Relaxed structures from a DFT study of these cases:
- interstitial Cl in TaC (Fm-3m); Cl takes a site of C and pushes that atom out
- a neutral C vacancy in TaC (Fm-3m)
- Cl trapped at a vacancy of C in TaC (Fm-3m)
- a neutral Ta vacancy in TaC (Fm-3m)
- Cl trapped at a vacancy of Ta in TaC (Fm-3m)
- Cl migration by the interstitial mechanism in TaC (Fm-3m); at rest Cl takes a site of C and pushes that atom out

They can include metastable forms, forms that only their symmetry keeps from distorting, and reference structures, such as a clean host or a free molecule. Many lattices were held, and may come from another functional. Learned potentials proposed many of the starting structures, and made any amorphous part.

A supercell (64 C, 1 Cl and 64 Ta atoms), relaxed in r2SCAN:
129
Lattice="0 8.9341 8.9341 8.9341 0 8.9341 8.9341 8.9341 0" pbc="T T T"
Ta 4.475 4.477 0.026
C 4.457 4.468 2.234
Ta 6.698 4.48 2.242
Ta 4.487 6.713 2.23
C 6.705 6.697 2.235
Ta 6.708 8.914 2.228
Cl 2.23 2.34 2.342
C 8.925 8.932 2.27
Ta 0.022 4.446 4.447
Ta 4.448 4.444 4.445
Ta 4.476 0.025 4.48
C 4.457 2.233 4.469
Ta 6.698 2.241 4.481
C 2.232 4.464 4.466
C 6.704 4.471 4.473
C 4.479 6.702 4.464
Ta 6.709 6.692 4.472
C 8.924 6.69 4.476
C 6.699 8.93 4.477
C 11.168 8.938 4.531
Ta 8.926 8.954 4.479
Ta 6.687 11.173 4.488
C 8.943 11.168 4.469
Ta 11.164 6.627 4.56
Ta 11.176 11.18 4.775
Ta 11.164 4.558 6.628
Ta 4.487 2.23 6.714
C 6.706 2.233 6.698
C 4.479 4.463 6.703
Ta 6.709 4.471 6.694
C 8.924 4.474 6.691
C 2.232 6.657 6.657
Ta 4.47 6.696 6.697
C 6.698 6.699 6.701
Ta 8.925 6.707 6.709
C 11.168 6.722 6.724
Ta 13.413 6.71 6.711
C 4.472 8.924 6.684
Ta 6.681 8.93 6.713
C 8.92 8.933 6.718
Ta 11.173 8.903 6.726
C 13.416 8.933 6.718
Ta 15.643 8.93 6.713
Ta 4.475 11.154 6.687
C 6.695 11.168 6.7
Ta 8.913 11.165 6.722
C 8.925 13.397 6.699
Ta 11.163 13.4 6.72
C 11.167 11.147 6.804
C 2.231 8.607 8.595
Ta 6.709 2.227 8.915
C 8.926 2.267 8.933
C 6.7 4.475 8.931
C 11.168 4.524 8.939
C 4.471 6.685 8.925
Ta 6.681 6.712 8.931
C 8.919 6.716 8.934
Ta 11.172 6.723 8.905
C 13.416 6.716 8.935
Ta 15.644 6.712 8.932
C 6.662 8.932 8.933
Ta 8.946 8.944 8.945
C 11.17 8.938 8.939
Ta 13.39 8.943 8.944
C 15.671 8.932 8.933
C 4.476 11.202 8.935
Ta 6.708 11.162 8.914
C 8.928 11.158 8.941
Ta 11.162 11.176 8.913
C 13.406 11.157 8.941
C 6.702 13.408 8.93
Ta 8.913 13.369 8.94
Ta 13.423 13.373 8.942
Ta 11.173 15.457 8.861
C 8.931 15.617 8.925
Ta 8.927 4.475 8.955
Ta 0.103 8.966 8.968
Ta 4.364 8.966 8.968
C 11.168 13.332 8.95
C 2.243 9.57 9.579
C 11.167 6.803 11.147
Ta 6.687 4.487 11.174
C 8.943 4.467 11.169
Ta 11.176 4.772 11.181
Ta 4.474 6.688 11.156
C 6.695 6.699 11.169
Ta 8.914 6.72 11.165
C 4.477 8.934 11.205
Ta 6.708 8.913 11.163
C 8.928 8.94 11.158
Ta 11.161 8.911 11.175
C 13.406 8.94 11.157
Ta 4.731 11.166 11.167
C 6.771 11.164 11.165
Ta 8.877 11.162 11.163
C 11.168 11.164 11.164
Ta 13.458 11.168 11.169
C 15.566 11.169 11.17
Ta 17.604 11.154 11.156
C 8.933 13.393 11.166
Ta 11.176 13.398 11.177
C 13.403 13.395 11.165
C 11.168 15.539 11.167
Ta 8.928 15.627 11.157
Ta 11.155 17.57 11.369
C 11.168 8.95 13.329
C 8.925 6.698 13.397
Ta 11.163 6.718 13.398
C 6.702 8.929 13.41
Ta 8.913 8.938 13.368
Ta 13.423 8.941 13.372
C 8.933 11.165 13.394
Ta 11.176 11.176 13.397
C 13.403 11.164 13.396
Ta 8.937 13.391 13.392
C 11.167 13.38 13.381
Ta 13.398 13.389 13.39
C 15.635 13.403 13.404
C 13.411 15.626 13.411
Ta 15.639 15.629 13.409
Ta 11.173 8.859 15.453
C 11.168 11.166 15.539
C 8.93 8.924 15.616
Ta 8.927 11.155 15.627
C 13.411 13.409 15.627
Ta 15.639 13.407 15.63
C 15.637 15.633 15.634
Ta 17.863 15.628 15.629
Ta 11.156 11.358 17.571

A supercell (64 C, 1 Cl and 64 Ta atoms), relaxed in r2SCAN:
129
Lattice="0 8.9341 8.9341 8.9341 0 8.9341 8.9341 8.9341 0" pbc="T T T"
Ta 4.444 4.469 0.025
Ta 6.743 4.527 2.241
Ta 4.493 6.716 2.241
C 6.706 6.723 2.231
Ta 8.926 6.716 2.224
Ta 6.694 8.928 2.238
C 8.942 8.942 2.227
C 4.477 4.54 2.264
Cl 2.091 2.387 2.389
Ta 4.783 2.437 2.439
Ta 0.022 4.441 4.442
Ta 8.982 8.974 4.423
C 11.175 8.964 4.43
Ta 6.743 2.24 4.528
C 4.476 2.262 4.542
C 2.226 4.473 4.474
Ta 4.433 4.489 4.491
C 6.723 4.488 4.489
C 4.477 6.723 4.454
Ta 6.724 6.703 4.468
C 8.941 6.706 4.468
Ta 11.168 6.716 4.471
C 6.711 8.933 4.456
Ta 13.379 8.957 4.471
C 8.932 11.175 4.47
Ta 11.18 11.168 4.789
Ta 4.453 6.643 6.644
C 4.484 8.899 6.614
Ta 4.493 2.24 6.717
C 6.706 2.229 6.724
Ta 8.926 2.223 6.717
C 4.477 4.453 6.725
Ta 6.725 4.466 6.705
C 8.941 4.467 6.708
Ta 11.168 4.47 6.717
C 2.224 6.677 6.678
C 6.716 6.688 6.689
Ta 8.947 6.695 6.696
C 11.173 6.696 6.697
Ta 2.218 8.895 6.683
Ta 6.727 8.923 6.659
C 8.944 8.925 6.697
Ta 11.171 8.919 6.72
C 13.402 8.924 6.696
Ta 4.484 11.171 6.711
C 6.697 11.16 6.708
Ta 8.907 11.168 6.735
Ta 6.702 13.397 6.708
C 8.921 13.4 6.707
Ta 11.152 13.403 6.718
C 11.167 11.161 6.822
Ta 4.582 8.705 8.706
C 2.16 8.81 8.811
Ta 6.694 2.237 8.93
C 8.943 2.226 8.944
C 6.711 4.455 8.934
C 4.484 6.613 8.9
Ta 2.218 6.682 8.896
Ta 6.727 6.658 8.924
C 8.944 6.695 8.927
Ta 11.171 6.719 8.92
C 13.402 6.695 8.925
C 6.722 8.915 8.916
C 11.166 8.933 8.934
Ta 13.417 8.923 8.924
C 15.62 8.919 8.92
Ta 17.827 8.947 8.948
Ta 6.73 11.186 8.914
C 8.94 11.165 8.95
Ta 11.165 11.155 8.916
C 6.7 13.399 8.942
Ta 6.689 15.612 8.93
C 8.921 15.62 8.919
Ta 8.982 4.422 8.976
C 11.175 4.428 8.966
Ta 8.904 8.951 8.952
C 13.39 11.155 8.956
Ta 8.935 13.374 8.951
C 11.162 13.387 8.951
Ta 13.394 13.407 8.952
C 4.48 11.035 9.078
C 3.84 10.067 10.068
C 4.479 9.077 11.036
Ta 17.558 11.147 11.148
C 11.174 15.609 11.146
Ta 11.145 17.679 11.051
C 8.932 4.469 11.177
Ta 11.18 4.788 11.169
Ta 4.484 6.71 11.172
C 6.697 6.707 11.161
Ta 8.907 6.734 11.169
C 11.167 6.82 11.162
Ta 6.73 8.913 11.187
C 8.94 8.948 11.166
Ta 11.165 8.915 11.157
C 13.391 8.955 11.156
C 6.793 11.189 11.19
Ta 8.906 11.168 11.169
C 11.164 11.192 11.193
Ta 13.431 11.176 11.177
C 15.525 11.185 11.187
C 8.952 13.411 11.173
Ta 11.168 13.442 11.181
C 13.392 13.422 11.18
Ta 15.606 13.433 11.177
Ta 6.702 6.707 13.398
C 8.921 6.706 13.401
Ta 11.152 6.716 13.404
C 6.7 8.941 13.401
Ta 8.935 8.95 13.376
C 11.162 8.949 13.388
Ta 13.394 8.95 13.408
C 8.952 11.171 13.413
Ta 11.168 11.18 13.443
C 13.391 11.178 13.423
Ta 15.606 11.175 13.434
Ta 8.954 13.391 13.392
C 11.171 13.417 13.418
Ta 13.384 13.41 13.411
C 15.626 13.411 13.412
C 13.402 15.655 13.39
Ta 6.689 8.928 15.614
C 8.921 8.917 15.622
C 11.174 11.145 15.61
Ta 13.398 15.617 15.619
C 15.627 15.629 15.63
Ta 17.857 15.62 15.621
C 13.402 13.389 15.656
Ta 11.146 11.049 17.681

A supercell (64 C, 1 Cl and 64 Ta atoms), relaxed in r2SCAN:
129
Lattice="0 8.9341 8.9341 8.9341 0 8.9341 8.9341 8.9341 0" pbc="T T T"
C 4.47 4.455 2.24
Ta 6.725 4.506 2.245
Ta 4.474 6.685 2.239
C 6.711 6.712 2.23
Ta 8.952 6.743 2.229
C 8.979 8.959 2.222
Cl 2.02 2.359 2.437
Ta 0.021 4.435 4.444
Ta 8.976 8.979 4.425
C 11.182 8.96 4.425
C 4.474 2.242 4.514
Ta 6.737 2.218 4.526
Ta 4.439 4.448 4.471
C 2.232 4.464 4.471
C 6.71 4.481 4.478
C 4.477 6.706 4.465
Ta 6.722 6.711 4.463
C 8.94 6.713 4.462
Ta 11.164 6.734 4.457
C 6.707 8.931 4.46
Ta 13.384 8.961 4.499
C 8.925 11.174 4.477
Ta 11.186 11.152 4.802
Ta 4.491 2.243 6.723
C 6.686 2.235 6.715
Ta 8.88 2.224 6.666
C 4.473 4.465 6.709
Ta 6.717 4.474 6.694
C 8.927 4.478 6.692
Ta 11.152 4.51 6.667
C 2.23 6.686 6.682
Ta 4.462 6.67 6.671
C 6.708 6.694 6.694
Ta 8.939 6.705 6.69
C 11.171 6.712 6.693
Ta 2.216 8.895 6.696
C 4.479 8.915 6.67
Ta 6.728 8.923 6.666
C 8.939 8.931 6.694
Ta 11.163 8.915 6.745
C 13.404 8.922 6.713
C 6.698 11.159 6.703
Ta 8.9 11.17 6.735
Ta 6.709 13.401 6.698
C 8.926 13.405 6.705
Ta 11.153 13.417 6.717
C 11.162 11.167 6.83
C 2.136 8.839 8.797
Ta 4.564 8.768 8.836
Ta 6.677 2.244 8.911
C 8.89 2.243 8.927
Ta 4.465 4.47 8.937
C 6.694 4.464 8.929
C 11.162 4.454 8.932
Ta 13.408 4.517 8.928
C 4.487 6.634 8.915
Ta 2.226 6.687 8.906
Ta 6.724 6.667 8.939
C 8.94 6.703 8.925
Ta 11.163 6.689 8.928
C 13.402 6.71 8.935
C 6.73 8.915 8.924
C 11.166 8.935 8.942
Ta 13.403 8.912 8.933
C 15.62 8.923 8.931
Ta 17.839 8.958 8.949
C 4.473 11.132 8.919
Ta 6.744 11.185 8.899
Ta 11.154 11.178 8.915
C 6.698 13.398 8.942
Ta 8.924 13.386 8.949
C 11.16 13.403 8.949
Ta 6.699 15.613 8.933
C 8.93 15.632 8.927
Ta 8.933 4.444 8.971
Ta 8.926 8.951 8.951
C 8.935 11.168 8.951
C 13.379 11.154 8.954
C 3.627 10.367 9.783
Ta 2.412 8.818 10.981
Ta 11.181 8.907 11.15
Ta 17.529 11.143 11.149
C 11.196 15.651 11.143
C 8.932 4.465 11.172
Ta 11.193 4.752 11.156
C 6.719 6.687 11.175
Ta 8.937 6.716 11.173
C 11.175 6.804 11.159
Ta 6.708 8.899 11.191
C 8.946 8.94 11.168
C 13.392 8.934 11.169
Ta 15.596 8.917 11.174
C 6.771 11.17 11.177
Ta 8.91 11.169 11.171
C 11.151 11.186 11.183
Ta 13.418 11.183 11.182
C 15.501 11.168 11.173
C 8.941 13.423 11.165
Ta 11.162 13.439 11.182
C 13.386 13.406 11.173
Ta 15.61 13.415 11.178
Ta 13.428 15.619 11.182
C 4.599 8.842 11.269
Ta 4.732 11.215 11.313
Ta 6.718 6.703 13.411
C 8.931 6.7 13.403
Ta 11.157 6.711 13.395
C 6.719 8.924 13.418
Ta 8.957 8.947 13.378
C 11.171 8.943 13.387
Ta 13.386 8.955 13.404
C 8.943 11.174 13.393
Ta 11.165 11.175 13.423
C 13.384 11.166 13.399
Ta 15.598 11.166 13.434
Ta 8.945 13.398 13.383
C 11.168 13.425 13.395
Ta 13.389 13.383 13.413
C 15.631 13.406 13.41
C 13.41 15.634 13.408
Ta 8.929 6.693 15.622
C 8.919 8.924 15.617
C 11.157 11.169 15.563
Ta 13.435 11.184 15.589
C 13.396 13.398 15.64
Ta 13.404 15.616 15.635
C 15.632 15.629 15.636
Ta 15.634 17.86 15.634
Ta 11.029 11.207 17.604

A supercell (64 C, 1 Cl and 64 Ta atoms), relaxed in r2SCAN:
129
Lattice="0 8.9341 8.9341 8.9341 0 8.9341 8.9341 8.9341 0" pbc="T T T"
Ta 0.035 0.029 0.026
Cl 2.234 2.132 2.114
C 4.455 4.465 2.228
Ta 6.695 4.482 2.236
Ta 4.502 6.711 2.227
C 6.702 6.699 2.238
Ta 8.896 6.66 2.237
Ta 6.709 8.911 2.229
C 8.951 8.925 2.252
Ta 0.027 4.439 4.444
Ta 4.446 4.442 4.442
Ta 4.47 0.016 4.47
C 4.456 2.228 4.455
Ta 6.696 2.237 4.476
C 2.232 4.449 4.453
C 6.701 4.47 4.468
Ta 2.232 6.692 4.477
C 4.477 6.698 4.476
Ta 6.699 6.694 4.472
C 8.919 6.688 4.484
Ta 11.168 6.655 4.543
C 6.698 8.928 4.472
Ta 8.933 8.95 4.466
Ta 6.695 11.17 4.479
C 8.946 11.164 4.453
C 11.167 8.947 4.56
Ta 11.174 11.182 4.713
Ta 11.166 4.593 6.612
Ta 4.505 2.224 6.702
C 6.7 2.236 6.696
Ta 8.891 2.251 6.661
Ta 2.232 4.477 6.688
C 4.478 4.465 6.695
Ta 6.702 4.469 6.694
C 8.92 4.493 6.684
Ta 0.026 6.704 6.724
C 2.234 6.691 6.705
Ta 4.439 6.705 6.727
C 6.691 6.703 6.703
Ta 8.935 6.711 6.707
C 11.17 6.739 6.733
Ta 13.402 6.716 6.712
C 4.462 8.94 6.7
Ta 6.673 8.932 6.708
C 8.919 8.933 6.713
Ta 11.172 8.894 6.719
C 13.418 8.933 6.715
C 11.167 11.149 6.749
C 6.7 11.17 6.696
Ta 8.896 11.157 6.709
C 8.928 13.398 6.694
C 2.239 9.546 8.612
Ta 6.704 2.236 8.913
C 8.926 2.283 8.919
C 6.698 4.473 8.927
Ta 8.93 4.496 8.947
Ta 13.405 4.494 8.948
C 4.477 6.671 8.942
Ta 6.68 6.703 8.93
C 8.917 6.722 8.935
C 13.42 6.724 8.934
Ta 11.172 6.75 8.936
C 6.666 8.933 8.934
Ta 8.92 8.943 8.946
C 11.17 8.947 8.945
Ta 13.416 8.943 8.947
C 15.666 8.931 8.932
C 4.472 11.217 8.921
Ta 6.71 11.169 8.91
C 8.928 11.152 8.93
Ta 11.161 11.152 8.898
C 13.406 11.151 8.93
C 11.166 13.283 8.938
C 6.704 13.407 8.926
Ta 8.919 13.354 8.933
Ta 13.419 13.357 8.933
Ta 11.177 15.386 8.902
Ta 6.715 15.64 8.933
C 8.928 15.6 8.941
C 11.169 4.622 8.951
Ta 4.443 8.955 8.957
C 2.229 8.428 9.308
C 11.169 11.139 11.148
Ta 6.695 4.485 11.169
C 8.944 4.463 11.165
Ta 11.173 4.726 11.189
C 6.699 6.697 11.172
Ta 8.9 6.723 11.163
C 11.168 6.764 11.174
C 4.449 8.925 11.187
Ta 6.703 8.908 11.163
C 8.928 8.933 11.167
Ta 11.163 8.907 11.174
C 13.406 8.932 11.167
Ta 4.726 11.177 11.164
C 6.766 11.161 11.161
Ta 8.882 11.151 11.161
Ta 13.452 11.161 11.17
C 15.57 11.163 11.163
Ta 17.608 11.164 11.154
C 8.929 13.375 11.165
Ta 11.174 13.374 11.183
C 13.408 13.376 11.163
C 11.17 15.479 11.214
Ta 13.438 15.585 11.17
Ta 11.162 17.497 11.389
C 8.927 6.697 13.408
C 6.704 8.928 13.407
Ta 8.921 8.938 13.384
C 11.169 8.937 13.383
Ta 13.415 8.937 13.388
C 8.93 11.166 13.38
Ta 11.173 11.164 13.389
C 13.407 11.162 13.383
Ta 8.941 13.393 13.391
C 11.167 13.38 13.374
Ta 13.396 13.391 13.391
C 15.639 13.402 13.401
C 13.419 15.623 13.418
Ta 15.642 15.629 13.409
Ta 11.171 8.894 15.518
C 11.169 11.242 15.466
Ta 6.721 8.935 15.645
C 8.942 8.939 15.63
Ta 13.444 11.183 15.591
C 13.417 13.426 15.62
Ta 15.642 13.406 15.627
C 15.645 15.636 15.636
Ta 11.152 11.481 17.477

A supercell (63 C, 1 Cl and 64 Ta atoms), relaxed in r2SCAN:
128
Lattice="0 8.9341 8.9341 8.9341 0 8.9341 8.9341 8.9341 0" pbc="T T T"
Ta 0.017 0.017 0.018
Ta 4.444 4.444 0.021
Cl 2.234 2.233 2.234
C 4.459 4.46 2.234
Ta 6.702 4.488 2.231
Ta 4.487 6.702 2.231
C 6.7 6.7 2.233
Ta 8.912 6.698 2.236
Ta 6.698 8.913 2.236
C 8.941 8.941 2.234
Ta 4.444 0.021 4.445
Ta 0.021 4.444 4.445
Ta 4.449 4.449 4.449
Ta 8.956 8.956 4.446
C 4.459 2.233 4.46
Ta 6.702 2.23 4.488
C 2.233 4.46 4.46
C 6.705 4.472 4.473
Ta 2.23 6.702 4.488
C 4.472 6.705 4.473
Ta 6.704 6.705 4.471
C 8.93 6.697 4.471
Ta 11.164 6.684 4.49
C 6.697 8.93 4.471
C 11.167 8.942 4.458
Ta 6.684 11.164 4.49
C 8.942 11.167 4.458
Ta 11.175 11.176 4.744
Ta 4.488 2.231 6.703
C 6.7 2.233 6.701
Ta 8.912 2.235 6.699
Ta 2.23 4.488 6.703
C 4.472 4.472 6.706
Ta 6.704 4.47 6.705
C 8.93 4.471 6.697
Ta 11.163 4.489 6.684
C 2.233 6.7 6.701
Ta 4.47 6.705 6.705
C 6.7 6.7 6.701
Ta 8.927 6.696 6.696
C 11.167 6.7 6.701
Ta 13.407 6.705 6.705
Ta 2.235 8.913 6.698
C 4.47 8.93 6.698
Ta 6.695 8.927 6.696
C 8.929 8.93 6.703
Ta 11.17 8.911 6.716
C 13.404 8.93 6.703
Ta 4.489 11.164 6.685
C 6.7 11.167 6.7
Ta 8.91 11.17 6.717
Ta 6.704 13.407 6.705
C 8.929 13.404 6.704
C 11.166 11.166 6.782
Ta 6.698 2.235 8.913
C 8.941 2.233 8.941
C 6.697 4.471 8.931
C 11.167 4.458 8.943
Ta 2.235 6.698 8.913
C 4.47 6.697 8.931
Ta 6.695 6.696 8.928
C 8.929 6.702 8.93
Ta 11.17 6.716 8.911
C 13.404 6.703 8.93
C 2.233 8.941 8.941
C 6.702 8.93 8.93
Ta 8.942 8.943 8.943
C 11.168 8.935 8.936
Ta 13.393 8.944 8.944
C 15.629 8.928 8.928
C 4.457 11.167 8.943
Ta 6.716 11.17 8.911
C 8.935 11.168 8.936
Ta 11.161 11.162 8.899
C 13.398 11.167 8.936
C 6.703 13.404 8.93
Ta 8.944 13.393 8.944
C 11.167 13.399 8.936
Ta 13.39 13.391 8.941
C 8.928 15.629 8.928
Ta 8.956 4.445 8.956
Ta 4.445 8.956 8.956
Ta 6.684 4.49 11.165
C 8.942 4.458 11.168
Ta 11.175 4.743 11.176
Ta 4.489 6.684 11.165
C 6.7 6.7 11.168
Ta 8.911 6.716 11.171
C 11.166 6.781 11.166
C 4.458 8.942 11.168
Ta 6.716 8.911 11.171
C 8.935 8.935 11.168
Ta 11.161 8.899 11.162
C 13.398 8.936 11.168
Ta 4.744 11.176 11.176
C 6.782 11.166 11.166
Ta 8.899 11.161 11.161
C 11.168 11.167 11.168
Ta 13.437 11.173 11.174
C 15.554 11.169 11.169
Ta 17.592 11.159 11.159
C 8.936 13.399 11.168
Ta 11.173 13.436 11.174
C 13.399 13.399 11.167
C 11.168 15.553 11.169
Ta 11.158 17.591 11.159
Ta 6.704 6.705 13.408
C 8.929 6.703 13.405
C 6.703 8.93 13.405
Ta 8.943 8.944 13.394
C 11.167 8.936 13.399
Ta 13.39 8.941 13.391
C 8.936 11.167 13.399
Ta 11.173 11.173 13.437
C 13.399 11.166 13.399
Ta 8.94 13.391 13.391
C 11.166 13.399 13.399
Ta 13.392 13.392 13.393
C 15.632 13.405 13.405
C 13.404 15.632 13.405
C 8.928 8.928 15.63
C 11.168 11.169 15.554
C 13.404 13.405 15.632
C 15.634 15.634 15.634
Ta 17.864 15.63 15.63
Ta 15.629 17.864 15.63
Ta 11.157 11.158 17.592
Ta 15.629 15.63 17.864

A supercell (64 C, 1 Cl and 63 Ta atoms), relaxed in r2SCAN:
128
Lattice="0 8.9341 8.9341 8.9341 0 8.9341 8.9341 8.9341 0" pbc="T T T"
Ta 2.181 2.183 0.01
Ta 2.184 0.009 2.182
C 2.241 2.237 2.237
C 4.466 4.465 2.234
C 6.705 6.704 2.217
Ta 0.039 2.276 2.274
Ta 2.243 4.471 2.259
Ta 6.729 8.929 2.321
C 9.032 8.923 2.451
C 4.466 2.234 4.465
Ta 2.245 2.257 4.471
Ta 0.005 4.478 4.48
C 2.233 4.474 4.475
Ta 4.463 4.475 4.476
C 6.701 4.47 4.471
Ta 8.939 4.474 4.475
Ta 2.229 6.687 4.481
C 4.462 6.701 4.471
Ta 6.697 6.71 4.455
C 8.934 6.699 4.476
Ta 4.433 8.926 4.496
C 6.696 8.933 4.459
C 11.178 8.936 4.489
Ta 13.381 8.928 4.454
Ta 6.696 11.153 4.464
C 8.936 11.173 4.483
Ta 8.96 8.926 4.554
C 6.702 2.219 6.7
Ta 2.231 4.479 6.686
C 4.462 4.47 6.702
Ta 6.697 4.455 6.711
C 8.934 4.474 6.699
C 2.219 6.705 6.706
Ta 4.476 6.708 6.711
C 6.689 6.697 6.698
Ta 8.913 6.716 6.714
C 11.168 6.7 6.701
C 4.443 8.933 6.705
Ta 6.695 8.94 6.672
C 8.934 8.938 6.736
Ta 11.171 8.926 6.741
C 13.39 8.934 6.687
Ta 4.457 11.157 6.71
C 6.692 11.16 6.699
Ta 8.931 11.155 6.701
C 11.171 11.176 6.704
Ta 13.409 11.161 6.709
Ta 6.694 13.375 6.703
C 8.933 13.402 6.705
C 15.438 8.757 8.732
Ta 6.735 2.31 8.93
C 9.022 2.442 8.922
Ta 4.436 4.49 8.926
C 6.696 4.454 8.934
C 11.177 4.486 8.938
Ta 13.38 4.453 8.928
Ta 8.959 4.555 8.925
C 4.444 6.703 8.933
Ta 6.695 6.669 8.943
C 8.935 6.735 8.938
Ta 11.17 6.736 8.927
C 13.391 6.687 8.934
C 2.254 8.941 8.942
Ta 4.536 8.916 8.915
C 6.711 8.927 8.927
Ta 8.92 8.938 8.941
C 11.151 8.943 8.944
Ta 13.348 8.944 8.945
C 8.94 11.147 8.94
C 4.458 11.157 8.932
Ta 6.7 11.195 8.931
Ta 11.176 11.156 8.949
C 13.416 11.176 8.932
Ta 8.949 13.338 8.932
C 6.701 13.351 8.934
C 11.159 13.407 8.938
Ta 6.689 15.477 8.921
C 8.912 15.565 8.936
Ta 11.096 15.695 8.931
Cl 17.009 9.164 9.205
C 8.94 8.939 11.149
Ta 6.697 4.463 11.153
C 8.936 4.481 11.173
Ta 4.457 6.712 11.156
C 6.692 6.697 11.161
Ta 8.932 6.697 11.157
C 11.171 6.704 11.178
Ta 13.408 6.71 11.16
C 4.459 8.931 11.157
Ta 6.698 8.93 11.193
Ta 11.18 8.947 11.156
C 13.418 8.931 11.178
Ta 4.465 11.155 11.158
C 6.699 11.162 11.162
Ta 8.929 11.178 11.173
C 11.173 11.171 11.173
Ta 13.415 11.155 11.158
C 15.659 11.157 11.158
Ta 6.701 13.396 11.164
C 8.934 13.402 11.168
Ta 11.17 13.39 11.189
C 13.4 13.4 11.166
Ta 8.945 15.631 11.156
C 11.165 15.637 11.172
C 6.702 8.933 13.346
Ta 8.948 8.932 13.339
Ta 6.695 6.702 13.374
C 8.934 6.705 13.403
C 11.157 8.937 13.408
Ta 6.701 11.164 13.394
C 8.934 11.167 13.403
Ta 11.17 11.186 13.39
C 13.4 11.165 13.402
C 11.164 13.4 13.402
Ta 13.394 13.404 13.405
C 15.635 13.396 13.397
Ta 11.172 15.615 13.419
C 13.396 15.632 13.393
Ta 6.688 8.923 15.474
C 8.909 8.937 15.571
Ta 8.942 11.15 15.642
C 11.163 11.171 15.638
Ta 11.172 13.416 15.615
C 13.395 13.392 15.633
Ta 13.412 15.632 15.634
C 15.623 15.611 15.61
Ta 11.095 8.931 15.698
Ta 17.839 15.676 15.677

A supercell (64 C, 1 Cl and 63 Ta atoms), relaxed in r2SCAN:
128
Lattice="0 8.9341 8.9341 8.9341 0 8.9341 8.9341 8.9341 0" pbc="T T T"
C 8.924 8.957 1.869
C 2.229 2.234 2.234
Ta 2.227 4.46 2.243
C 4.468 4.471 2.238
C 6.703 6.697 2.233
Ta 0.015 2.281 2.281
Ta 6.656 8.935 2.279
Ta 11.111 8.947 2.476
Ta 6.703 6.71 4.449
Ta 2.227 2.243 4.46
C 4.468 2.238 4.471
Ta 0.003 4.467 4.467
C 2.232 4.464 4.464
Ta 4.463 4.473 4.472
C 6.699 4.468 4.467
Ta 8.935 4.475 4.475
Ta 2.235 6.681 4.452
C 4.472 6.696 4.46
C 8.928 6.708 4.461
Ta 4.507 8.93 4.455
C 6.704 8.937 4.474
Ta 8.901 8.939 4.5
C 11.167 8.935 4.531
Ta 6.69 11.171 4.482
C 8.924 11.173 4.485
Ta 11.177 8.93 6.644
C 6.703 2.234 6.697
Ta 6.703 4.449 6.709
Ta 2.235 4.453 6.68
C 4.472 4.461 6.695
C 8.928 4.462 6.707
Ta 0.026 6.735 6.734
C 2.233 6.699 6.698
Ta 4.436 6.729 6.729
C 6.698 6.688 6.688
Ta 8.952 6.692 6.691
C 11.181 6.697 6.696
Ta 13.405 6.729 6.729
C 4.444 8.933 6.702
Ta 6.699 8.939 6.679
C 8.939 8.925 6.683
C 13.432 8.934 6.719
Ta 4.426 11.133 6.737
Ta 13.409 11.14 6.727
C 6.689 11.172 6.698
Ta 8.94 11.155 6.688
C 11.175 11.161 6.696
Ta 6.699 13.4 6.706
C 8.933 13.392 6.698
Ta 6.656 2.279 8.934
Ta 11.111 2.476 8.946
Ta 4.507 4.455 8.93
C 6.704 4.475 8.936
Ta 8.901 4.501 8.938
C 11.167 4.53 8.934
Ta 11.177 6.644 8.93
C 4.444 6.703 8.932
Ta 6.699 6.68 8.939
C 8.94 6.684 8.925
C 13.432 6.719 8.934
Cl 2.079 8.914 8.914
Ta 4.688 8.926 8.925
C 6.757 8.923 8.922
Ta 8.903 8.936 8.936
C 11.201 8.928 8.928
Ta 13.368 8.933 8.932
C 8.942 11.133 8.923
C 4.422 11.158 8.933
Ta 6.706 11.166 8.927
Ta 11.189 11.202 8.94
C 13.402 11.161 8.936
Ta 8.883 13.324 8.937
C 11.159 13.322 8.932
Ta 4.506 13.438 8.931
C 6.697 13.391 8.937
Ta 11.106 15.366 8.923
Ta 6.777 15.634 8.933
C 8.954 15.552 8.925
C 8.924 1.869 8.957
C 16.016 8.959 8.958
C 17.307 9.505 9.504
Ta 4.426 6.738 11.133
Ta 13.409 6.727 11.14
C 8.942 8.924 11.132
Ta 4.429 11.132 11.132
Ta 8.955 15.637 11.136
Ta 6.69 4.482 11.17
C 8.924 4.486 11.173
C 6.689 6.698 11.172
Ta 8.94 6.689 11.154
C 11.175 6.697 11.16
C 4.422 8.933 11.157
Ta 6.706 8.928 11.166
Ta 11.189 8.941 11.202
C 13.402 8.937 11.161
C 6.69 11.175 11.174
Ta 8.934 11.161 11.16
C 11.162 11.165 11.165
Ta 13.389 11.155 11.154
C 15.62 11.187 11.186
Ta 6.704 13.408 11.161
C 8.927 13.389 11.17
Ta 11.159 13.386 11.186
C 13.397 13.403 11.174
C 11.16 15.641 11.159
Ta 8.883 8.937 13.323
C 11.159 8.933 13.321
Ta 6.699 6.707 13.399
C 8.933 6.698 13.391
Ta 4.506 8.931 13.438
C 6.697 8.937 13.391
Ta 6.704 11.161 13.408
C 8.927 11.171 13.388
Ta 11.16 11.186 13.385
C 13.396 11.175 13.403
C 11.162 13.403 13.403
Ta 13.395 13.413 13.412
C 15.629 13.405 13.405
Ta 11.167 15.625 13.408
C 13.402 15.634 13.403
Ta 11.106 8.924 15.365
Ta 6.777 8.933 15.633
C 8.953 8.925 15.552
Ta 8.955 11.136 15.636
C 11.16 11.159 15.64
Ta 11.167 13.408 15.624
C 13.402 13.404 15.634
C 15.648 15.635 15.634
